Relaxed structures: C2/m As2Te3(201) on F-43m ZnTe(110)

3 cells of As2Te3(201) on 6 of ZnTe(110), with [010] along [001]; the film is strained by +0.9% and +0.2% in the plane and −0.2% along its normal. The learned potential PET-MAD placed the film on the substrate, for up to three pairs of terminations. DFT then relaxed up to 6 Å on each side of the interface, with the rest of the substrate held and the rest of the film rigid, and the same atoms of each slab alone.

The interface (48 As, 126 Te and 54 Zn atoms), relaxed in r2SCAN+rVV10:
228
Lattice="0 12.1707 0 -12.909 -6.0853 0 0 0 56" pbc="T T F"
Te -10.761 -1.686 7.402
Te -6.458 -1.686 7.402
Te -10.761 4.4 7.402
Te -6.458 4.4 7.402
Te -2.155 4.4 7.402
Te -2.155 10.485 7.402
Zn -8.611 -0.466 8.13
Zn -4.308 -0.466 8.13
Zn -8.611 5.62 8.13
Zn -4.308 5.62 8.13
Zn -0.005 5.62 8.13
Zn -0.005 11.705 8.13
Zn -10.759 -3.026 9.663
Zn -6.456 -3.026 9.663
Zn -10.759 3.059 9.663
Zn -6.456 3.059 9.663
Zn -2.153 3.059 9.663
Zn -2.153 9.144 9.663
Te -8.609 1.528 9.768
Te -4.306 1.528 9.768
Te -0.003 1.528 9.768
Te -8.609 7.613 9.768
Te -4.306 7.613 9.768
Te -0.003 7.613 9.768
Te -10.757 -1.538 11.871
Te -6.454 -1.538 11.871
Zn -8.605 -0.011 11.915
Zn -4.302 -0.011 11.915
Te -10.757 4.547 11.871
Te -6.454 4.547 11.871
Te -2.151 4.547 11.871
Zn -8.605 6.075 11.915
Zn -4.302 6.075 11.915
Zn 0.001 6.075 11.915
Te -2.151 10.633 11.871
Zn 0.001 12.16 11.915
Zn -10.758 -3.043 14.037
Zn -6.455 -3.043 14.037
Te -8.606 1.521 14.037
Te -4.303 1.521 14.037
Te 0 1.521 14.037
Zn -10.758 3.043 14.037
Zn -6.455 3.043 14.037
Zn -2.151 3.043 14.037
Te -8.606 7.607 14.037
Te -4.303 7.607 14.037
Te 0 7.607 14.037
Zn -2.151 9.128 14.037
Te -10.758 -1.521 16.189
Te -6.455 -1.521 16.189
Zn -8.606 0 16.189
Zn -4.303 0 16.189
Zn 0 0 16.189
Te -10.758 4.564 16.189
Te -6.455 4.564 16.189
Te -2.151 4.564 16.189
Zn -8.606 6.085 16.189
Zn -4.303 6.085 16.189
Zn 0 6.085 16.189
Te -2.151 10.649 16.189
Zn -10.758 -3.043 18.34
Zn -6.455 -3.043 18.34
Te -8.606 1.521 18.34
Te -4.303 1.521 18.34
Te 0 1.521 18.34
Zn -10.758 3.043 18.34
Zn -6.455 3.043 18.34
Zn -2.151 3.043 18.34
Te -8.606 7.607 18.34
Te -4.303 7.607 18.34
Te 0 7.607 18.34
Zn -2.151 9.128 18.34
Zn -8.614 6.051 20.448
Te -10.761 -1.534 20.503
Te -6.439 -1.496 20.451
Zn -8.615 -0.006 20.471
Zn -4.273 0.025 20.513
Zn -0.009 0.017 20.489
Te -2.146 4.528 20.528
Te -10.773 4.559 20.499
Te -6.44 4.553 20.475
Zn -4.279 6.068 20.482
Zn -0.004 6.065 20.459
Te -2.144 10.642 20.506
Te -8.636 7.642 22.545
Zn -6.422 9.083 22.532
Te -12.882 1.547 22.578
Te -8.595 1.56 22.598
Te -0.024 1.558 22.648
Zn -6.388 3.032 22.632
Te -4.278 7.579 22.631
Zn -10.776 -2.998 22.716
Te -4.261 1.486 22.725
Zn -10.745 3.087 22.701
Zn -2.157 9.13 22.68
Zn -2.182 3.122 22.796
Zn -8.621 -0.412 24.239
Zn -8.658 5.701 24.211
Zn -12.868 -0.382 24.268
Zn -12.907 5.639 24.262
Zn -4.264 -0.434 24.515
Te -6.503 -1.752 24.743
Zn -4.287 6.005 24.749
Te -6.473 4.502 24.761
Te -10.751 -1.653 24.982
Te -10.75 4.43 24.968
Te -2.109 4.537 25.013
Te -2.075 10.396 24.968
Te -4.711 7.516 27.087
Te -4.663 -0.402 27.402
Te -4.657 3.407 27.405
Te -8.098 1.476 27.881
Te -8.181 5.564 27.924
Te -8.213 -2.605 27.95
As -2.46 7.53 28.421
Te -11.651 -4.627 28.597
Te -11.676 -0.525 28.644
Te -11.688 3.471 28.648
As -2.404 -0.477 28.686
As -2.396 3.44 28.729
As -5.717 5.526 29.084
As -5.816 -2.555 29.241
As -5.7 1.536 29.196
As -8.903 -0.536 29.736
As -8.88 3.526 29.767
As -8.901 7.563 29.754
Te -2.889 9.504 30.233
Te -2.91 5.602 30.29
As -12.147 -2.584 30.38
As -12.148 5.528 30.38
As -12.133 1.482 30.452
Te -2.942 1.467 30.501
Te -6.465 -0.623 31.04
Te -6.451 3.607 31.037
Te -6.419 7.573 30.997
Te -9.86 -2.572 31.668
Te -9.789 1.476 31.663
Te -9.849 5.503 31.662
Te -0.127 1.468 32.928
Te -0.127 5.524 32.928
Te -0.127 9.581 32.928
Te -3.501 -0.537 33.566
Te -3.501 3.52 33.566
Te -3.501 7.577 33.566
As -10.7 -4.608 34.142
As -10.7 -0.552 34.142
As -10.7 3.505 34.142
Te -7.06 -2.527 34.301
Te -7.06 1.53 34.301
Te -7.06 5.587 34.301
As -1.053 3.525 34.834
As -1.053 7.582 34.834
As -1.053 11.639 34.834
As -4.216 1.472 35.412
As -4.216 5.529 35.412
As -4.216 9.586 35.412
Te -11.115 -2.62 35.929
Te -11.115 1.437 35.929
Te -11.115 5.494 35.929
As -7.491 -0.531 36.078
As -7.491 3.526 36.078
As -7.491 7.583 36.078
Te -1.778 1.471 36.68
Te -1.778 5.528 36.68
Te -1.778 9.585 36.68
Te -5.167 -0.54 37.32
Te -5.167 3.517 37.32
Te -5.167 7.574 37.32
Te -8.4 -2.589 38.598
Te -8.4 1.468 38.598
Te -8.4 5.524 38.598
Te -11.774 -4.594 39.236
Te -11.774 -0.537 39.236
Te -11.774 3.52 39.236
As -6.064 -2.58 39.812
As -6.064 1.477 39.812
As -6.064 5.534 39.812
Te -2.424 -0.499 39.972
Te -2.424 3.558 39.972
Te -2.424 7.615 39.972
As -9.326 -0.532 40.505
As -9.326 3.525 40.505
As -9.326 7.582 40.505
As -12.489 -2.585 41.083
As -12.489 1.472 41.083
As -12.489 5.529 41.083
Te -6.479 -0.591 41.599
Te -6.479 3.465 41.599
Te -6.479 7.522 41.599
As -2.855 1.497 41.749
As -2.855 5.554 41.749
As -2.855 9.611 41.749
Te -10.051 -2.586 42.35
Te -10.051 1.471 42.35
Te -10.051 5.528 42.35
Te -0.531 1.488 42.99
Te -0.531 5.545 42.99
Te -0.531 9.602 42.99
Te -3.736 -0.532 44.31
Te -3.736 3.525 44.31
Te -3.736 7.582 44.31
Te -7.107 -2.575 44.88
Te -7.107 1.482 44.88
Te -7.107 5.539 44.88
Te -10.71 -4.606 45.559
Te -10.71 -0.549 45.559
As -1.434 -0.541 45.59
Te -10.71 3.508 45.559
As -1.434 3.516 45.59
As -1.434 7.573 45.59
As -4.729 1.49 46.184
As -4.729 5.547 46.184
As -4.729 9.604 46.184
As -7.869 -0.546 46.759
As -7.869 3.511 46.759
As -7.869 7.568 46.759
As -11.115 -2.58 47.286
As -11.115 1.477 47.286
As -11.115 5.534 47.286
Te -1.823 1.489 47.358
Te -1.823 5.546 47.358
Te -1.823 9.603 47.358
Te -5.477 -0.533 48.049
Te -5.477 3.523 48.049
Te -5.477 7.58 48.049
Te -8.857 -2.58 48.591
Te -8.857 1.477 48.591
Te -8.857 5.533 48.591

The strained slab of C2/m As2Te3(201) alone (48 As and 72 Te atoms), relaxed in r2SCAN+rVV10:
120
Lattice="0 12.1707 0 -12.909 -6.0853 0 0 0 34.56" pbc="T T F"
Te -4.705 -0.559 6.596
Te -4.705 3.5 6.597
Te -4.703 7.556 6.596
Te -8.171 -2.597 7.198
Te -8.171 1.46 7.196
Te -8.17 5.517 7.197
Te -11.71 -4.627 7.968
Te -11.709 -0.57 7.969
As -2.511 -0.557 7.974
Te -11.708 3.487 7.968
As -2.511 3.501 7.974
As -2.51 7.556 7.973
As -5.731 -2.588 8.416
As -5.732 1.47 8.415
As -5.731 5.528 8.415
As -8.87 -0.558 9.042
As -8.869 3.497 9.042
As -8.871 7.554 9.043
As -12.132 -2.595 9.739
As -12.13 1.463 9.74
Te -3.017 1.473 9.703
As -12.132 5.519 9.739
Te -3.016 5.531 9.703
Te -3.016 9.586 9.703
Te -6.426 -0.556 10.295
Te -6.425 3.501 10.295
Te -6.427 7.558 10.296
Te -9.804 -2.599 10.973
Te -9.802 1.457 10.974
Te -9.804 5.512 10.974
Te -0.142 1.459 12.253
Te -0.142 5.516 12.253
Te -0.142 9.573 12.253
Te -3.516 -0.546 12.892
Te -3.516 3.511 12.892
Te -3.516 7.568 12.892
As -10.715 -4.617 13.468
As -10.715 -0.56 13.468
As -10.715 3.497 13.468
Te -7.075 -2.536 13.627
Te -7.075 1.521 13.627
Te -7.075 5.578 13.627
As -1.068 3.517 14.16
As -1.068 7.574 14.16
As -1.068 11.63 14.16
As -4.231 1.464 14.738
As -4.231 5.521 14.738
As -4.231 9.578 14.738
Te -11.13 -2.628 15.254
Te -11.13 1.429 15.254
Te -11.13 5.485 15.254
As -7.506 -0.54 15.404
As -7.506 3.517 15.404
As -7.506 7.574 15.404
Te -1.793 1.463 16.005
Te -1.793 5.52 16.005
Te -1.793 9.577 16.005
Te -5.182 -0.548 16.645
Te -5.182 3.508 16.645
Te -5.182 7.565 16.645
Te -8.415 -2.598 17.924
Te -8.415 1.459 17.924
Te -8.415 5.516 17.924
Te -11.789 -4.602 18.562
Te -11.789 -0.546 18.562
Te -11.789 3.511 18.562
As -6.08 -2.588 19.138
As -6.08 1.468 19.138
As -6.08 5.525 19.138
Te -2.439 -0.507 19.297
Te -2.439 3.55 19.297
Te -2.439 7.607 19.297
As -9.341 -0.54 19.831
As -9.341 3.517 19.831
As -9.341 7.574 19.831
As -12.504 -2.593 20.408
As -12.504 1.464 20.408
As -12.504 5.521 20.408
Te -6.494 -0.6 20.925
Te -6.494 3.457 20.925
Te -6.494 7.514 20.925
As -2.87 1.489 21.074
As -2.87 5.546 21.074
As -2.87 9.603 21.074
Te -10.066 -2.594 21.676
Te -10.066 1.463 21.676
Te -10.066 5.52 21.676
Te -0.546 1.48 22.316
Te -0.546 5.537 22.316
Te -0.546 9.594 22.316
Te -3.751 -0.54 23.636
Te -3.751 3.517 23.636
Te -3.751 7.574 23.636
Te -7.122 -2.583 24.206
Te -7.122 1.474 24.206
Te -7.122 5.531 24.206
Te -10.725 -4.615 24.884
Te -10.725 -0.558 24.884
As -1.449 -0.549 24.916
Te -10.725 3.499 24.884
As -1.449 3.507 24.916
As -1.449 7.564 24.916
As -4.744 1.482 25.51
As -4.744 5.539 25.51
As -4.744 9.596 25.51
As -7.884 -0.554 26.085
As -7.884 3.503 26.085
As -7.884 7.559 26.085
As -11.13 -2.589 26.612
As -11.13 1.468 26.612
As -11.13 5.525 26.612
Te -1.838 1.48 26.683
Te -1.838 5.537 26.683
Te -1.838 9.594 26.683
Te -5.492 -0.542 27.374
Te -5.492 3.515 27.374
Te -5.492 7.572 27.374
Te -8.872 -2.589 27.917
Te -8.872 1.468 27.917
Te -8.872 5.525 27.917
